Relaxed crystal structures

Al2V2O7 (C2/c), relaxed in HSE06:
{"group": "C2/c", "cell": {"a": 6.532, "b": 7.979, "c": 10.079, "beta": 107.05}, "sites": [["Al", "8f", 0.0538, 0.1712, 0.4864], ["V", "8f", 0.2327, 0.4765, 0.1988], ["O", "4e", 0, 0.5158, 0.25], ["O", "8f", 0.0531, 0.0269, 0.627], ["O", "8f", 0.1624, 0.3002, 0.1036], ["O", "8f", 0.2282, 0.3354, 0.5928]]}

Al8V7SiO28 (P1), relaxed in HSE06:
{"group": "P1", "cell": {"a": 7.12, "b": 7.727, "c": 10.109, "alpha": 89.7, "beta": 111.47, "gamma": 90.36}, "sites": [["Al", "1a", 0.0538, 0.1712, 0.4864], ["Al", "1a", 0.9447, 0.1779, 0.0233], ["Al", "1a", 0.9281, 0.8301, 0.5211], ["Al", "1a", 0.0558, 0.8282, 0.9861], ["Al", "1a", 0.5517, 0.6717, 0.4771], ["Al", "1a", 0.4307, 0.6625, 0.0245], ["Al", "1a", 0.4222, 0.3312, 0.5121], ["Al", "1a", 0.5644, 0.3273, 0.9853], ["Si", "1a", 0.1944, 0.4977, 0.2063], ["V", "1a", 0.8004, 0.4949, 0.2946], ["V", "1a", 0.7818, 0.5118, 0.7905], ["V", "1a", 0.2032, 0.51, 0.7088], ["V", "1a", 0.7047, 0.9907, 0.2065], ["V", "1a", 0.289, 0.9967, 0.296], ["V", "1a", 0.2866, 0.005, 0.7997], ["V", "1a", 0.7031, 0.0124, 0.7083], ["O", "1a", 0.0034, 0.5646, 0.2451], ["O", "1a", -0.008, 0.4449, 0.7507], ["O", "1a", 0.4957, 0.0572, 0.2493], ["O", "1a", 0.4954, 0.9456, 0.7546], ["O", "1a", 0.0712, 0.023, 0.631], ["O", "1a", 0.9206, 0.0262, 0.8771], ["O", "1a", 0.9126, 0.979, 0.3783], ["O", "1a", 0.0759, 0.9765, 0.1279], ["O", "1a", 0.5683, 0.5202, 0.617], ["O", "1a", 0.4179, 0.5202, 0.8776], ["O", "1a", 0.3891, 0.4795, 0.3601], ["O", "1a", 0.5825, 0.4741, 0.1291], ["O", "1a", 0.138, 0.3236, 0.1156], ["O", "1a", 0.8553, 0.3202, 0.4042], ["O", "1a", 0.8564, 0.6832, 0.902], ["O", "1a", 0.1291, 0.6852, 0.6011], ["O", "1a", 0.6274, 0.8137, 0.102], ["O", "1a", 0.3567, 0.8205, 0.4035], ["O", "1a", 0.3636, 0.1794, 0.9073], ["O", "1a", 0.6226, 0.1831, 0.5962], ["O", "1a", 0.2396, 0.3339, 0.6012], ["O", "1a", 0.7515, 0.3336, 0.9009], ["O", "1a", 0.7453, 0.6668, 0.4005], ["O", "1a", 0.2419, 0.6544, 0.1098], ["O", "1a", 0.7387, 0.8312, 0.6019], ["O", "1a", 0.2467, 0.8247, 0.9076], ["O", "1a", 0.2412, 0.1669, 0.4034], ["O", "1a", 0.7504, 0.1681, 0.1022]]}

Al8V7O24(PO4) (P1), relaxed in HSE06:
{"group": "P1", "cell": {"a": 5.208, "b": 10.349, "c": 10.039, "alpha": 102.45, "beta": 102.46, "gamma": 99.05}, "sites": [["Al", "1a", 0.8826, 0.1125, 0.4864], ["Al", "1a", 0.8547, 0.6137, 0.4797], ["Al", "1a", 0.7982, 0.553, 0.0223], ["Al", "1a", 0.7442, 0.0616, 0.0212], ["Al", "1a", 0.1111, 0.8871, 0.5186], ["Al", "1a", 0.087, 0.3815, 0.5101], ["Al", "1a", 0.2458, 0.4382, 0.9929], ["Al", "1a", 0.1986, 0.9364, 0.9814], ["P", "1a", 0.694, 0.3353, 0.2063], ["V", "1a", 0.7635, 0.8631, 0.1933], ["V", "1a", 0.3053, 0.6486, 0.2978], ["V", "1a", 0.2753, 0.1113, 0.3052], ["V", "1a", 0.2248, 0.6232, 0.8039], ["V", "1a", 0.2604, 0.1564, 0.7993], ["V", "1a", 0.6969, 0.3803, 0.698], ["V", "1a", 0.6875, 0.8534, 0.7109], ["O", "1a", 0.4517, 0.2631, 0.2384], ["O", "1a", 0.4926, 0.7765, 0.2554], ["O", "1a", 0.5332, 0.2501, 0.7634], ["O", "1a", 0.5218, 0.7278, 0.7505], ["O", "1a", 0.0528, 0.0474, 0.6272], ["O", "1a", -0.0061, 0.5348, 0.6099], ["O", "1a", 0.9332, 0.4898, 0.8713], ["O", "1a", 0.8664, 0.98, 0.8693], ["O", "1a", 0.9919, 0.9568, 0.372], ["O", "1a", 0.8991, 0.4283, 0.3468], ["O", "1a", 0.1182, 0.5266, 0.127], ["O", "1a", 0.0394, 0.0017, 0.1203], ["O", "1a", 0.8292, 0.2363, 0.1238], ["O", "1a", 0.8659, 0.727, 0.1168], ["O", "1a", 0.5107, 0.5714, 0.3982], ["O", "1a", 0.5458, 0.0602, 0.4074], ["O", "1a", 0.1174, 0.768, 0.8877], ["O", "1a", 0.1367, 0.2663, 0.91], ["O", "1a", 0.4302, 0.433, 0.6138], ["O", "1a", 0.4549, 0.915, 0.6177], ["O", "1a", 0.8872, 0.2839, 0.601], ["O", "1a", 0.8771, 0.7873, 0.5939], ["O", "1a", 0.4566, 0.5424, 0.9236], ["O", "1a", 0.4028, 0.0551, 0.9119], ["O", "1a", 0.0894, 0.7102, 0.4111], ["O", "1a", 0.0939, 0.2165, 0.4133], ["O", "1a", 0.605, 0.4338, 0.1124], ["O", "1a", 0.5405, 0.9505, 0.0959]]}

Al8V7O25(BO3) (P1), relaxed in HSE06:
{"group": "P1", "cell": {"a": 5.253, "b": 10.347, "c": 9.993, "alpha": 103.66, "beta": 103.93, "gamma": 97.07}, "sites": [["Al", "1a", 0.8826, 0.1125, 0.4864], ["Al", "1a", 0.8697, 0.617, 0.476], ["Al", "1a", 0.8163, 0.5551, 0.0167], ["Al", "1a", 0.761, 0.0748, 0.0271], ["Al", "1a", 0.107, 0.8875, 0.5293], ["Al", "1a", 0.084, 0.3837, 0.4998], ["Al", "1a", 0.3172, 0.4389, 1.0136], ["Al", "1a", 0.2179, 0.9534, 0.9845], ["B", "1a", 0.803, 0.3675, 0.1973], ["V", "1a", 0.753, 0.8599, 0.1966], ["V", "1a", 0.3071, 0.6556, 0.2957], ["V", "1a", 0.2955, 0.1411, 0.3006], ["V", "1a", 0.2305, 0.6322, 0.8108], ["V", "1a", 0.2954, 0.1687, 0.7982], ["V", "1a", 0.7065, 0.3901, 0.6886], ["V", "1a", 0.6737, 0.8495, 0.7151], ["O", "1a", 0.4306, 0.2624, 0.2565], ["O", "1a", 0.4749, 0.7798, 0.2429], ["O", "1a", 0.5529, 0.2616, 0.7577], ["O", "1a", 0.5137, 0.716, 0.7593], ["O", "1a", 0.0614, 0.0577, 0.6338], ["O", "1a", 1.0077, 0.5397, 0.6139], ["O", "1a", 0.9282, 0.5101, 0.8574], ["O", "1a", 0.8848, 0.9776, 0.8847], ["O", "1a", 0.9499, 0.9507, 0.3811], ["O", "1a", 0.9216, 0.4365, 0.3437], ["O", "1a", 0.1423, 0.5276, 0.1217], ["O", "1a", 0.0853, 0.0187, 0.1374], ["O", "1a", 0.8406, 0.2452, 0.1309], ["O", "1a", 0.8731, 0.7288, 0.1145], ["O", "1a", 0.5266, 0.5818, 0.394], ["O", "1a", 0.5344, 0.0794, 0.3988], ["O", "1a", 0.1585, 0.7742, 0.8998], ["O", "1a", 0.1627, 0.2774, 0.9094], ["O", "1a", 0.4327, 0.4276, 0.5902], ["O", "1a", 0.4558, 0.9213, 0.6125], ["O", "1a", 0.8949, 0.2878, 0.5898], ["O", "1a", 0.8901, 0.7892, 0.601], ["O", "1a", 0.4551, 0.5452, 0.9212], ["O", "1a", 0.4171, 0.0609, 0.9104], ["O", "1a", 0.0943, 0.7137, 0.4099], ["O", "1a", 0.0918, 0.2083, 0.4057], ["O", "1a", 0.6577, 0.4433, 0.1117], ["O", "1a", 0.5678, 0.9624, 0.099]]}

Al7TiV7BO28 (P1), relaxed in HSE06:
{"group": "P1", "cell": {"a": 5.169, "b": 10.212, "c": 9.964, "alpha": 100.72, "beta": 101.74, "gamma": 101.09}, "sites": [["Al", "1a", 0.8826, 0.1125, 0.4864], ["Al", "1a", 0.8574, 0.6109, 0.4842], ["Al", "1a", 0.7902, 0.55, 0.0194], ["Ti", "1a", 0.8439, 0.1093, 0.0319], ["Al", "1a", 0.1011, 0.8874, 0.5213], ["Al", "1a", 0.1109, 0.3946, 0.5108], ["Al", "1a", 0.2765, 0.4187, 0.021], ["Al", "1a", 0.2764, 0.9448, 0.9956], ["B", "1a", 0.7218, 0.3615, 0.2253], ["V", "1a", 0.74, 0.8454, 0.2097], ["V", "1a", 0.2605, 0.6232, 0.3035], ["V", "1a", 0.3244, 0.1533, 0.3094], ["V", "1a", 0.2506, 0.6309, 0.8145], ["V", "1a", 0.2201, 0.1311, 0.8131], ["V", "1a", 0.6924, 0.3699, 0.7042], ["V", "1a", 0.6991, 0.8641, 0.7143], ["O", "1a", 0.486, 0.2987, 0.2681], ["O", "1a", 0.4573, 0.7666, 0.2598], ["O", "1a", 0.5088, 0.2551, 0.7621], ["O", "1a", 0.5435, 0.7244, 0.7727], ["O", "1a", 0.019, 0.0423, 0.6281], ["O", "1a", 0.0522, 0.5486, 0.6198], ["O", "1a", 0.8967, 0.4943, 0.855], ["O", "1a", 0.963, 0.9781, 0.8735], ["O", "1a", 0.9584, 0.9589, 0.3765], ["O", "1a", 0.9296, 0.4526, 0.3564], ["O", "1a", 0.1138, 0.5224, 0.1176], ["O", "1a", 0.1479, 0.0435, 0.1309], ["O", "1a", 0.8332, 0.2528, 0.1545], ["O", "1a", 0.8414, 0.7246, 0.1027], ["O", "1a", 0.5028, 0.5717, 0.4054], ["O", "1a", 0.5322, 0.0781, 0.4092], ["O", "1a", 0.1865, 0.765, 0.918], ["O", "1a", 0.0969, 0.2452, 0.9471], ["O", "1a", 0.4695, 0.4313, 0.6028], ["O", "1a", 0.4425, 0.9151, 0.6169], ["O", "1a", 0.8911, 0.2895, 0.6038], ["O", "1a", 0.8765, 0.7791, 0.5982], ["O", "1a", 0.4263, 0.5208, 0.9147], ["O", "1a", 0.4816, 0.057, 0.9113], ["O", "1a", 0.0625, 0.7179, 0.4005], ["O", "1a", 0.1115, 0.2234, 0.4189], ["O", "1a", 0.6191, 0.4374, 0.1199], ["O", "1a", 0.62, 0.9613, 0.1055]]}

Al7TiV7BO28 (P1), relaxed in HSE06:
{"group": "P1", "cell": {"a": 5.098, "b": 10.307, "c": 9.984, "alpha": 101.72, "beta": 100.28, "gamma": 101.46}, "sites": [["Ti", "1a", 0.7628, 0.0697, 0.4762], ["Al", "1a", 0.9041, 0.604, 0.4895], ["Al", "1a", 0.7627, 0.558, 0.0184], ["Al", "1a", 0.7865, 0.0721, 0.026], ["Al", "1a", 0.1486, 0.8816, 0.5141], ["Al", "1a", 0.116, 0.3378, 0.4806], ["Al", "1a", 0.1991, 0.4418, 0.9826], ["Al", "1a", 0.2312, 0.9508, 0.9966], ["B", "1a", 0.2599, 0.1344, 0.2864], ["V", "1a", 0.6837, 0.3504, 0.2123], ["V", "1a", 0.7588, 0.857, 0.1922], ["V", "1a", 0.3159, 0.621, 0.2895], ["V", "1a", 0.2579, 0.6534, 0.7966], ["V", "1a", 0.2601, 0.1468, 0.8034], ["V", "1a", 0.7109, 0.3759, 0.6897], ["V", "1a", 0.7561, 0.8902, 0.6967], ["O", "1a", 0.4044, 0.2621, 0.26], ["O", "1a", 0.4647, 0.7561, 0.2265], ["O", "1a", 0.5241, 0.2372, 0.7416], ["O", "1a", 0.4955, 0.7393, 0.737], ["O", "1a", 0.0494, 0.029, 0.6383], ["O", "1a", 0.0068, 0.543, 0.6474], ["O", "1a", 0.8881, 0.4775, 0.8739], ["O", "1a", 0.9321, 0.9908, 0.8895], ["O", "1a", 0.9112, 0.9255, 0.3836], ["O", "1a", 0.9567, 0.4381, 0.3813], ["O", "1a", 0.0662, 0.5192, 0.1266], ["O", "1a", 0.0993, 0.0336, 0.1496], ["O", "1a", 0.8303, 0.2454, 0.1103], ["O", "1a", 0.8683, 0.7369, 0.0922], ["O", "1a", 0.5645, 0.5685, 0.3886], ["O", "1a", 0.4743, 0.0768, 0.3582], ["O", "1a", 0.1482, 0.7721, 0.8967], ["O", "1a", 0.135, 0.2703, 0.8924], ["O", "1a", 0.4474, 0.4142, 0.587], ["O", "1a", 0.5176, 0.9522, 0.5665], ["O", "1a", 0.8808, 0.2647, 0.5772], ["O", "1a", 0.9373, 0.7773, 0.6012], ["O", "1a", 0.4188, 0.5594, 0.904], ["O", "1a", 0.4472, 0.0556, 0.9081], ["O", "1a", 0.1427, 0.7069, 0.4122], ["O", "1a", 0.0782, 0.172, 0.3783], ["O", "1a", 0.5375, 0.4548, 0.0977], ["O", "1a", 0.5696, 0.9527, 0.0942]]}

Al7TiV7BO28 (P1), relaxed in r2SCANh:
{"group": "P1", "cell": {"a": 5.078, "b": 10.27, "c": 9.958, "alpha": 101.49, "beta": 99.8, "gamma": 102.04}, "sites": [["Ti", "1a", 0.765, 0.0705, 0.4751], ["Al", "1a", 0.9043, 0.6039, 0.49], ["Al", "1a", 0.7603, 0.5593, 0.0174], ["Al", "1a", 0.7867, 0.0723, 0.0266], ["Al", "1a", 0.1488, 0.883, 0.5144], ["Al", "1a", 0.1219, 0.339, 0.4797], ["Al", "1a", 0.1933, 0.4403, 0.982], ["Al", "1a", 0.2283, 0.9494, 0.9969], ["B", "1a", 0.2619, 0.134, 0.2858], ["V", "1a", 0.6911, 0.3553, 0.2124], ["V", "1a", 0.7557, 0.855, 0.1927], ["V", "1a", 0.308, 0.614, 0.2909], ["V", "1a", 0.253, 0.6522, 0.797], ["V", "1a", 0.2577, 0.1464, 0.8045], ["V", "1a", 0.7141, 0.3775, 0.6894], ["V", "1a", 0.7537, 0.8901, 0.6974], ["O", "1a", 0.4106, 0.2634, 0.2617], ["O", "1a", 0.4657, 0.7473, 0.2249], ["O", "1a", 0.5181, 0.2395, 0.743], ["O", "1a", 0.4939, 0.7407, 0.7367], ["O", "1a", 0.0506, 0.0297, 0.638], ["O", "1a", 0.0056, 0.5415, 0.6453], ["O", "1a", 0.8915, 0.4812, 0.8741], ["O", "1a", 0.9321, 0.9913, 0.8892], ["O", "1a", 0.91, 0.9241, 0.3834], ["O", "1a", 0.9711, 0.4415, 0.3799], ["O", "1a", 0.056, 0.5147, 0.127], ["O", "1a", 0.0989, 0.0344, 0.1489], ["O", "1a", 0.8328, 0.2453, 0.1108], ["O", "1a", 0.8768, 0.7379, 0.0926], ["O", "1a", 0.5685, 0.5629, 0.3837], ["O", "1a", 0.4717, 0.0739, 0.3566], ["O", "1a", 0.1403, 0.772, 0.895], ["O", "1a", 0.1212, 0.2687, 0.8891], ["O", "1a", 0.4505, 0.4174, 0.586], ["O", "1a", 0.518, 0.9537, 0.5689], ["O", "1a", 0.8807, 0.2654, 0.5755], ["O", "1a", 0.9314, 0.7765, 0.5999], ["O", "1a", 0.4193, 0.56, 0.9051], ["O", "1a", 0.448, 0.0562, 0.9087], ["O", "1a", 0.1474, 0.7086, 0.414], ["O", "1a", 0.0788, 0.1716, 0.3785], ["O", "1a", 0.5306, 0.4516, 0.0941], ["O", "1a", 0.5661, 0.95, 0.0932]]}

Al7GeV7BO28 (P1), relaxed in HSE06:
{"group": "P1", "cell": {"a": 5.044, "b": 10.524, "c": 9.926, "alpha": 104.71, "beta": 100.06, "gamma": 98.47}, "sites": [["Ge", "1a", 0.886, 0.1225, 0.4549], ["Al", "1a", 0.8876, 0.6245, 0.5045], ["Al", "1a", 0.7409, 0.5417, 0.0157], ["Al", "1a", 0.939, 0.1194, -0.0001], ["Al", "1a", 0.0633, 0.8865, 0.5139], ["Al", "1a", 0.3267, 0.3873, 0.4212], ["Al", "1a", 0.1904, 0.417, 0.9778], ["Al", "1a", 0.332, 0.96, 0.9948], ["B", "1a", 0.3605, 0.1518, 0.2843], ["V", "1a", 0.7593, 0.3781, 0.2153], ["V", "1a", 0.7263, 0.8345, 0.1997], ["V", "1a", 0.2777, 0.6103, 0.3037], ["V", "1a", 0.2909, 0.659, 0.8142], ["V", "1a", 0.2675, 0.1033, 0.7807], ["V", "1a", 0.6932, 0.3564, 0.692], ["V", "1a", 0.6884, 0.9036, 0.72], ["O", "1a", 0.4833, 0.2898, 0.2927], ["O", "1a", 0.4646, 0.753, 0.2428], ["O", "1a", 0.4993, 0.2356, 0.7244], ["O", "1a", 0.5513, 0.744, 0.7756], ["O", "1a", -0.0466, 0.052, 0.6054], ["O", "1a", 0.0357, 0.591, 0.6642], ["O", "1a", 0.8814, 0.4561, 0.8697], ["O", "1a", 1.0326, 0.9858, 0.869], ["O", "1a", 0.957, 0.9423, 0.3584], ["O", "1a", 1.0401, 0.4667, 0.3822], ["O", "1a", 0.0335, 0.4917, 0.1268], ["O", "1a", 0.2157, 0.0762, 0.1343], ["O", "1a", 0.8452, 0.2391, 0.1376], ["O", "1a", 0.8617, 0.7136, 0.1052], ["O", "1a", 0.559, 0.5384, 0.3961], ["O", "1a", 0.5486, 0.0831, 0.3502], ["O", "1a", 0.1908, 0.7784, 0.9278], ["O", "1a", 0.1198, 0.2374, 0.9185], ["O", "1a", 0.4773, 0.4317, 0.6059], ["O", "1a", 0.374, 0.9546, 0.639], ["O", "1a", 0.8841, 0.288, 0.5797], ["O", "1a", 0.8115, 0.7914, 0.5771], ["O", "1a", 0.4017, 0.5381, 0.9046], ["O", "1a", 0.564, 0.0501, 0.9068], ["O", "1a", 0.1077, 0.7188, 0.4233], ["O", "1a", 0.1576, 0.1997, 0.3864], ["O", "1a", 0.5257, 0.4458, 0.098], ["O", "1a", 0.6368, 0.9306, 0.0973]]}

Al7Ti7GeBO28 (P1), no spin, relaxed in HSE06:
{"group": "P1", "cell": {"a": 5.14, "b": 10.489, "c": 10.114, "alpha": 106.35, "beta": 101.7, "gamma": 95.19}, "sites": [["Ge", "1a", 0.8691, 0.1106, 0.4562], ["Al", "1a", 0.8808, 0.6178, 0.5015], ["Al", "1a", 0.7654, 0.5433, 0.02], ["Al", "1a", 0.8265, 0.0712, 0.0399], ["Al", "1a", 0.0752, 0.886, 0.525], ["Al", "1a", 0.1909, 0.3483, 0.4462], ["Al", "1a", 0.229, 0.4348, 0.9724], ["Al", "1a", 0.2795, 0.9613, 0.9864], ["B", "1a", 0.3264, 0.1392, 0.2869], ["Ti", "1a", 0.671, 0.3694, 0.2363], ["Ti", "1a", 0.6733, 0.8442, 0.2026], ["Ti", "1a", 0.2732, 0.6223, 0.2972], ["Ti", "1a", 0.2486, 0.6478, 0.8111], ["Ti", "1a", 0.3258, 0.1422, 0.7677], ["Ti", "1a", 0.7355, 0.3879, 0.6801], ["Ti", "1a", 0.6654, 0.8872, 0.7307], ["O", "1a", 0.4115, 0.2862, 0.3043], ["O", "1a", 0.4002, 0.7619, 0.252], ["O", "1a", 0.568, 0.2417, 0.7188], ["O", "1a", 0.4959, 0.7445, 0.7547], ["O", "1a", -0.0004, 0.0648, 0.6142], ["O", "1a", -0.0335, 0.5642, 0.6539], ["O", "1a", 0.919, 0.4817, 0.8722], ["O", "1a", 0.9508, 0.9899, 0.8866], ["O", "1a", 0.9219, 0.9302, 0.3716], ["O", "1a", 0.9929, 0.4568, 0.3782], ["O", "1a", 0.0834, 0.5041, 0.1224], ["O", "1a", 0.18, 0.0638, 0.1416], ["O", "1a", 0.7909, 0.231, 0.1446], ["O", "1a", 0.8219, 0.7126, 0.1224], ["O", "1a", 0.5626, 0.5603, 0.3769], ["O", "1a", 0.5419, 0.0728, 0.3432], ["O", "1a", 0.1721, 0.7832, 0.9332], ["O", "1a", 0.1872, 0.2634, 0.8784], ["O", "1a", 0.4451, 0.4344, 0.5955], ["O", "1a", 0.4093, 0.952, 0.6262], ["O", "1a", 0.9086, 0.2933, 0.5448], ["O", "1a", 0.8494, 0.8002, 0.6009], ["O", "1a", 0.4328, 0.5414, 0.9046], ["O", "1a", 0.4832, 0.0482, 0.8964], ["O", "1a", 0.111, 0.7118, 0.4355], ["O", "1a", 0.1361, 0.1672, 0.3835], ["O", "1a", 0.559, 0.4436, 0.0937], ["O", "1a", 0.6227, 0.9482, 0.0832]]}

Al8V7O24(BO3)F (P1), relaxed in HSE06:
{"group": "P1", "cell": {"a": 5.185, "b": 10.307, "c": 9.974, "alpha": 100.24, "beta": 102.96, "gamma": 100.5}, "sites": [["Al", "1a", 0.8826, 0.1125, 0.4864], ["Al", "1a", 0.8358, 0.6102, 0.4882], ["Al", "1a", 0.7831, 0.543, 0.0325], ["Al", "1a", 0.7548, 0.0505, 0.0121], ["Al", "1a", 0.0977, 0.8839, 0.5242], ["Al", "1a", 0.0791, 0.3847, 0.5075], ["Al", "1a", 0.241, 0.4268, 1.0103], ["Al", "1a", 0.206, 0.934, 0.9864], ["B", "1a", 0.6411, 0.3776, 0.2478], ["V", "1a", 0.7658, 0.8532, 0.1986], ["V", "1a", 0.2765, 0.6433, 0.3029], ["V", "1a", 0.2781, 0.1247, 0.3035], ["V", "1a", 0.2165, 0.6226, 0.8193], ["V", "1a", 0.2638, 0.1518, 0.7989], ["V", "1a", 0.7034, 0.3797, 0.6964], ["V", "1a", 0.6633, 0.8463, 0.7103], ["O", "1a", 0.465, 0.2639, 0.2465], ["O", "1a", 0.489, 0.769, 0.2596], ["O", "1a", 0.5431, 0.2415, 0.7599], ["O", "1a", 0.4953, 0.7098, 0.7598], ["O", "1a", 0.0433, 0.0455, 0.6288], ["O", "1a", 0.9917, 0.5329, 0.6287], ["O", "1a", 0.9186, 0.4844, 0.8783], ["O", "1a", 0.8833, 0.9627, 0.8775], ["O", "1a", 0.9746, 0.9609, 0.3766], ["O", "1a", 0.8654, 0.4421, 0.3658], ["O", "1a", 0.1038, 0.5176, 0.1352], ["O", "1a", 0.0697, 0.0025, 0.1322], ["F", "1a", 0.8594, 0.2151, 0.0954], ["O", "1a", 0.8648, 0.7201, 0.1178], ["O", "1a", 0.4797, 0.5694, 0.4127], ["O", "1a", 0.533, 0.0722, 0.3953], ["O", "1a", 0.1335, 0.7572, 0.9027], ["O", "1a", 0.1503, 0.2611, 0.909], ["O", "1a", 0.428, 0.424, 0.6099], ["O", "1a", 0.4484, 0.9165, 0.6054], ["O", "1a", 0.8808, 0.2784, 0.5933], ["O", "1a", 0.8716, 0.7805, 0.5998], ["O", "1a", 0.4378, 0.5356, 0.9286], ["O", "1a", 0.4102, 0.0421, 0.9047], ["O", "1a", 0.0649, 0.7104, 0.4105], ["O", "1a", 0.0915, 0.2194, 0.4045], ["O", "1a", 0.5853, 0.4401, 0.1333], ["O", "1a", 0.5541, 0.9405, 0.0944]]}

Al7TiV7BO28 (P1), relaxed in HSE06:
{"group": "P1", "cell": {"a": 5.175, "b": 9.928, "c": 9.964, "alpha": 98.84, "beta": 102.51, "gamma": 101.73}, "sites": [["Al", "1a", 0, 0, 0], ["Al", "1a", 0.0092, 0.5133, 0.5131], ["Al", "1a", 0.1469, 0.4708, 0.0761], ["Al", "1a", 0.3291, 0.4827, 0.8242], ["Al", "1a", 0.4233, 0.4979, 0.3739], ["Al", "1a", 0.4475, 0.9659, 0.3952], ["Al", "1a", 0.9634, 0.9564, 0.5212], ["Ti", "1a", 0.4299, 0.96, 0.8306], ["V", "1a", 0.069, 0.1812, 0.7999], ["V", "1a", 0.4426, 0.7934, 0.0747], ["V", "1a", 0.5195, 0.2762, 0.5824], ["V", "1a", 0.5242, 0.2874, 0.0822], ["V", "1a", 0.9431, 0.6654, 0.8119], ["V", "1a", 0.9705, 0.6937, 0.2896], ["V", "1a", 0.9742, 0.1807, 0.3126], ["B", "1a", 0.5456, 0.756, 0.5936], ["O", "1a", 0.0668, 0.0889, 0.1778], ["O", "1a", 0.0903, 0.5415, 0.7042], ["O", "1a", 0.1206, 0.3727, 0.411], ["O", "1a", 0.1207, 0.8643, 0.4131], ["O", "1a", 0.1412, 0.8523, 0.9241], ["O", "1a", 0.169, 0.0306, 0.6932], ["O", "1a", 0.1939, 0.5937, 0.2395], ["O", "1a", 0.2322, 0.3608, 0.9319], ["O", "1a", 0.2319, 0.6101, 0.9713], ["O", "1a", 0.3078, 0.1157, 0.9603], ["O", "1a", 0.3364, 0.3233, 0.6996], ["O", "1a", 0.3387, 0.1277, 0.455], ["O", "1a", 0.3459, 0.6273, 0.5075], ["O", "1a", 0.3637, 0.8791, 0.213], ["O", "1a", 0.37, 0.3936, 0.1939], ["O", "1a", 0.4241, 0.8228, 0.6999], ["O", "1a", 0.6241, 0.8648, 0.5101], ["O", "1a", 0.6482, 0.4072, 0.5028], ["O", "1a", 0.6562, 0.8926, 0.9871], ["O", "1a", 0.6685, 0.5786, 0.852], ["O", "1a", 0.6696, 0.2074, 0.2172], ["O", "1a", 0.7263, 0.7232, 0.1611], ["O", "1a", 0.7845, 0.2345, 0.6706], ["O", "1a", 0.7895, 0.5878, 0.3881], ["O", "1a", 0.7924, 0.0729, 0.8665], ["O", "1a", 0.7962, 0.7252, 0.6597], ["O", "1a", 0.7969, 0.3837, 0.0436], ["O", "1a", 0.8045, 0.0627, 0.414]]}

Al7TiV7BO28 (P1), relaxed in HSE06:
{"group": "P1", "cell": {"a": 4.987, "b": 10.043, "c": 10.36, "alpha": 103.19, "beta": 97.03, "gamma": 102.16}, "sites": [["Al", "1a", 0, 0, 0], ["Al", "1a", 0.0179, 0.8358, 0.6867], ["Al", "1a", 0.2757, 0.3548, 0.5452], ["Al", "1a", 0.4005, 0.6205, 0.2828], ["Al", "1a", 0.4506, 0.7727, 0.5521], ["Al", "1a", 0.8355, 0.5436, 0.518], ["Al", "1a", 0.8995, 0.5215, 0.0301], ["Ti", "1a", 0.5116, 0.5981, 0.7744], ["V", "1a", 0.0465, 0.2875, 0.7762], ["V", "1a", 0.0743, 0.8239, 0.2443], ["V", "1a", 0.3095, 0.3232, 0.0583], ["V", "1a", 0.4659, 0.0651, 0.8173], ["V", "1a", 0.4919, 0.1436, 0.2684], ["V", "1a", 0.5029, 0.7839, 0.083], ["V", "1a", 0.876, 0.0468, 0.4936], ["B", "1a", 0.0844, 0.3412, 0.3147], ["O", "1a", 0.0071, 0.9914, 0.3623], ["O", "1a", 0.0284, 0.4213, 0.4416], ["O", "1a", 0.0663, 0.3926, 0.9588], ["O", "1a", 0.128, 0.6809, 0.6081], ["O", "1a", 0.1349, 0.1962, 0.595], ["O", "1a", 0.1351, 0.9452, 0.8548], ["O", "1a", 0.1754, 0.6538, 0.135], ["O", "1a", 0.1868, 0.443, 0.7136], ["O", "1a", 0.1884, 0.4244, 0.2255], ["O", "1a", 0.2467, 0.1515, 0.1085], ["O", "1a", 0.2721, 0.7616, 0.3818], ["O", "1a", 0.2944, 0.271, 0.3653], ["O", "1a", 0.2976, 0.2169, 0.8735], ["O", "1a", 0.3513, 0.9348, 0.6561], ["O", "1a", 0.3777, 0.7188, 0.9163], ["O", "1a", 0.396, 0.9391, 0.1875], ["O", "1a", 0.599, 0.6187, 0.4363], ["O", "1a", 0.6016, 0.103, 0.4371], ["O", "1a", 0.6113, 0.4628, 0.6119], ["O", "1a", 0.6323, 0.4232, 0.0947], ["O", "1a", 0.6727, 0.7416, 0.7021], ["O", "1a", 0.6824, 0.7027, 0.203], ["O", "1a", 0.7096, 0.0601, 0.9404], ["O", "1a", 0.7211, 0.1916, 0.7399], ["O", "1a", 0.7455, 0.5664, 0.8937], ["O", "1a", 0.8041, 0.2307, 0.2495], ["O", "1a", 0.8044, 0.9055, 0.5664], ["O", "1a", 0.8682, 0.8798, 0.0858]]}
